Relaxed structures from a DFT study of these cases:
- solid Zr(C16H34N2O2)(OiPr)2 (C16H34N2O2 has SMILES CN(CCN(C)CC([O-])C(C)(C)C)CC([O-])C(C)(C)C); molecular crystal, 2 formula units per primitive cell, hypothetical packing copied from the Ti analogue
- gaseous Zr(C16H34N2O2)(OiPr)2 (C16H34N2O2 has SMILES CN(CCN(C)CC([O-])C(C)(C)C)CC([O-])C(C)(C)C); 2 formula units per primitive cell, hypothetical packing copied from the Ti analogue

They can include metastable forms, forms that only their symmetry keeps from distorting, and reference structures, such as a clean host or a free molecule. Many lattices were held, and may come from another functional.

The crystal (ZrC22H48N2O4), relaxed in rev-vdW-DF2 with the lattice free:
{"group": "P-1", "cell": {"a": 8.735, "b": 9.897, "c": 16.785, "alpha": 91.52, "beta": 99.42, "gamma": 112.32}, "sites": [["C", "2i", 0.0028, 0.6769, 0.4678], ["C", "2i", 0.0108, 0.5025, 0.7445], ["C", "2i", 0.0206, 0.6744, 0.3784], ["C", "2i", 0.037, 0.4885, 0.6562], ["C", "2i", 0.0696, 0.7648, 0.7516], ["C", "2i", 0.0885, 0.2512, 0.6672], ["C", "2i", 0.1313, 0.6516, 0.8739], ["C", "2i", 0.1332, 0.9808, 0.1548], ["C", "2i", 0.1936, 0.7727, 0.0969], ["C", "2i", 0.2065, 0.7574, 0.3731], ["C", "2i", 0.2136, 0.915, 0.7679], ["C", "2i", 0.2193, 0.9903, 0.0195], ["C", "2i", 0.2436, 0.9394, 0.1046], ["C", "2i", 0.3042, 0.1931, 0.4417], ["C", "2i", 0.3264, 0.9427, 0.643], ["C", "2i", 0.3369, 0.4626, 0.1026], ["C", "2i", 0.3841, 0.3235, 0.8941], ["C", "2i", 0.3866, 0.4472, 0.3936], ["C", "2i", 0.4297, 0.3118, 0.402], ["C", "2i", 0.434, 0.0179, 0.1429], ["C", "2i", 0.4719, 0.4871, 0.8862], ["C", "2i", 0.4805, 0.973, 0.2278], ["H", "2i", 0.0009, 0.9356, 0.1227], ["H", "2i", 0.0074, 0.6342, 0.8896], ["H", "2i", 0.0268, 0.736, 0.6857], ["H", "2i", 0.0302, 0.7901, 0.4921], ["H", "2i", 0.0394, 0.2333, 0.2233], ["H", "2i", 0.044, 0.4668, 0.3835], ["H", "2i", 0.0463, 0.4226, 0.7793], ["H", "2i", 0.0492, 0.1386, 0.6384], ["H", "2i", 0.0622, 0.7163, 0.0642], ["H", "2i", 0.0772, 0.2431, 0.7315], ["H", "2i", 0.0896, 0.9288, 0.9863], ["H", "2i", 0.0907, 0.6374, 0.5051], ["H", "2i", 0.1222, 0.5185, 0.2529], ["H", "2i", 0.1267, 0.3925, 0.5261], ["H", "2i", 0.1362, 0.9383, 0.2148], ["H", "2i", 0.1685, 0.0001, 0.7453], ["H", "2i", 0.1704, 0.5637, 0.896], ["H", "2i", 0.1763, 0.101, 0.1647], ["H", "2i", 0.1767, 0.1546, 0.404], ["H", "2i", 0.2023, 0.7296, 0.1566], ["H", "2i", 0.2064, 0.859, 0.6111], ["H", "2i", 0.2226, 0.3125, 0.6654], ["H", "2i", 0.2255, 0.7639, 0.3098], ["H", "2i", 0.226, 0.7564, 0.9043], ["H", "2i", 0.2443, 0.1082, 0.0233], ["H", "2i", 0.247, 0.2923, 0.888], ["H", "2i", 0.2525, 0.8707, 0.4017], ["H", "2i", 0.2599, 0.9432, 0.8336], ["H", "2i", 0.2665, 0.4177, 0.3508], ["H", "2i", 0.2752, 0.7418, 0.0628], ["H", "2i", 0.2798, 0.3436, 0.1074], ["H", "2i", 0.2824, 0.4856, 0.0429], ["H", "2i", 0.2862, 0.704, 0.4048], ["H", "2i", 0.2992, 0.235, 0.5024], ["H", "2i", 0.305, 0.5202, 0.1504], ["H", "2i", 0.3074, 0.9728, 0.9842], ["H", "2i", 0.3238, 0.0531, 0.6365], ["H", "2i", 0.3404, 0.0982, 0.4484], ["H", "2i", 0.3738, 0.4907, 0.4522], ["H", "2i", 0.3873, 0.9733, 0.2647], ["H", "2i", 0.4052, 0.2595, 0.8453], ["H", "2i", 0.4278, 0.9339, 0.6148], ["H", "2i", 0.4313, 0.2933, 0.9531], ["H", "2i", 0.4426, 0.6549, 0.5599], ["H", "2i", 0.4437, 0.5502, 0.9336], ["H", "2i", 0.4841, 0.8621, 0.2253], ["H", "2i", 0.4848, 0.5344, 0.3694], ["H", "2i", 0.4985, 0.0166, 0.8995], ["N", "2i", 0.1239, 0.6496, 0.7854], ["N", "2i", 0.3555, 0.9162, 0.7292], ["O", "2i", 0.2069, 0.5707, 0.6534], ["O", "2i", 0.409, 0.5194, 0.8092], ["O", "2i", 0.4338, 0.2558, 0.3239], ["O", "2i", 0.4848, 0.171, 0.1486], ["Zr", "2i", 0.3966, 0.6854, 0.7486]]}

A free molecule (22 C, 48 H, 2 N, 4 O and 1 Zr atoms), relaxed in rev-vdW-DF2:
77
pbc="F F F"
H 1.582 -0.423 3.362
H 2.282 0.841 4.415
H 3.099 0.392 2.885
H 3.005 2.856 2.104
H 2.176 3.325 3.62
H 1.429 3.691 2.04
H 1.732 -4.271 0.612
H 2.42 -4.698 -0.985
H 0.681 -4.321 -0.83
H 3.546 -1.109 -0.421
H 4.153 -2.763 -0.725
H 3.44 -2.345 0.864
H 2.75 4.22 -3.799
H 1.407 4.564 -2.69
H 1.092 3.761 -4.253
H 2.817 0.509 -3.337
H 2.051 1.402 -4.678
H 3.659 1.9 -4.086
H 3.03 1.621 -1.014
H 3.936 2.915 -1.851
H 2.557 3.323 -0.808
H -3.721 -3.93 3.242
H -3.521 -3.933 1.478
H -4.576 -2.72 2.256
H -0.259 -2.449 2.602
H -1.003 -3.787 1.698
H -1.109 -3.759 3.471
H -1.757 -0.826 3.945
H -3.531 -0.96 3.829
H -2.603 -2.215 4.692
H 0.329 1.707 3.103
H 1.926 -2.38 -1.811
H 0.095 1.72 -3.343
H -3.389 -0.737 1.454
H -1.061 2.947 1.063
H -2.543 1.988 0.9
H -2.379 3.535 -0.013
H -0.817 -2.386 -2.14
H -1.154 -0.883 -3.02
H -2.477 -2.085 -2.771
H 0.448 3.134 -0.64
H -0.672 3.562 -1.973
H -1.654 -2.774 -0.051
H -3.373 -2.354 -0.345
H -1.731 1.223 -2.672
H -3.004 2.184 -1.889
H -3.387 0.306 -0.262
H -3.681 -0.187 -1.943
O 1.104 1.161 1.279
O 0.999 -1.789 -0.073
O 0.795 0.57 -1.777
O -1.351 -0.404 1.458
C 2.119 0.538 3.368
C 2.023 2.949 2.596
C 1.688 -4.057 -0.468
C 3.367 -2.177 -0.223
C 1.798 3.826 -3.408
C 2.677 1.508 -3.775
C 2.933 2.585 -1.534
C -3.63 -3.279 2.358
C -1.126 -3.125 2.57
C -2.59 -1.534 3.825
C 1.319 1.594 2.608
C 1.979 -2.579 -0.718
C 0.644 1.828 -2.374
C -2.426 -1.295 1.352
C 2.017 2.452 -2.759
C -2.436 -2.327 2.519
C -1.844 2.638 0.358
C -1.579 -1.616 -2.32
C -0.195 2.72 -1.432
C -2.384 -1.95 -0.046
C -2.233 1.406 -1.712
C -2.894 0.126 -1.227
N -1.22 1.894 -0.749
N -1.904 -0.961 -1.042
Zr 0.11 -0.033 0.063

A free molecule (22 C, 48 H, 2 N, 4 O and 1 Zr atoms), relaxed in rev-vdW-DF2:
77
pbc="F F F"
H 1.618 2.877 4.077
H 0.109 2.172 3.423
H 0.974 3.45 2.516
H 1.147 -0.175 3.589
H 2.688 0.5 4.205
H 2.677 -0.518 2.735
H 3.26 -2.67 0.979
H 3.092 -4.348 0.382
H 1.894 -3.679 1.53
H 1.932 -2.147 -2.514
H 3.094 -3.443 -2.087
H 3.292 -1.791 -1.426
H 2.936 4.288 -3.614
H 1.585 4.619 -2.509
H 1.271 3.905 -4.116
H 2.17 1.544 -4.646
H 3.781 1.954 -3.998
H 2.877 0.557 -3.338
H 3.102 1.539 -0.972
H 4.04 2.87 -1.712
H 2.651 3.232 -0.665
H -3.765 -3.863 3.142
H -3.529 -3.869 1.381
H -4.594 -2.651 2.136
H -1.01 -3.718 1.638
H -1.16 -3.715 3.409
H -0.287 -2.392 2.58
H -1.803 -0.765 3.878
H -3.575 -0.901 3.736
H -2.658 -2.156 4.613
H 2.892 1.906 2.142
H 0.98 -3.72 -0.793
H 0.203 1.846 -3.332
H -3.384 -0.667 1.368
H -2.511 2.017 0.873
H -2.326 3.576 -0.018
H -1.034 2.973 1.083
H -0.804 -2.342 -2.207
H -1.091 -0.821 -3.073
H -2.447 -1.993 -2.855
H 0.53 3.159 -0.577
H -0.564 3.638 -1.915
H -1.656 -2.721 -0.121
H -3.364 -2.275 -0.433
H -1.619 1.303 -2.692
H -2.898 2.274 -1.93
H -3.348 0.377 -0.339
H -3.612 -0.082 -2.034
O 1.232 1.12 1.235
O 0.954 -1.798 -0.08
O 0.832 0.609 -1.803
O -1.345 -0.348 1.403
C 1.104 2.563 3.155
C 2.121 0.25 3.294
C 2.536 -3.441 0.67
C 2.555 -2.56 -1.707
C 1.965 3.905 -3.258
C 2.78 1.582 -3.727
C 3.028 2.536 -1.431
C -3.653 -3.214 2.258
C -1.153 -3.068 2.516
C -2.633 -1.475 3.747
C 1.901 1.486 2.423
C 1.698 -2.922 -0.496
C 0.731 1.895 -2.347
C -2.423 -1.232 1.278
C 2.131 2.494 -2.676
C -2.459 -2.266 2.442
C -1.8 2.674 0.355
C -1.544 -1.55 -2.387
C -0.105 2.774 -1.39
C -2.373 -1.885 -0.122
C -2.144 1.481 -1.744
C -2.836 0.205 -1.295
N -1.151 1.942 -0.746
N -1.867 -0.9 -1.108
Zr 0.158 -0.011 0.038
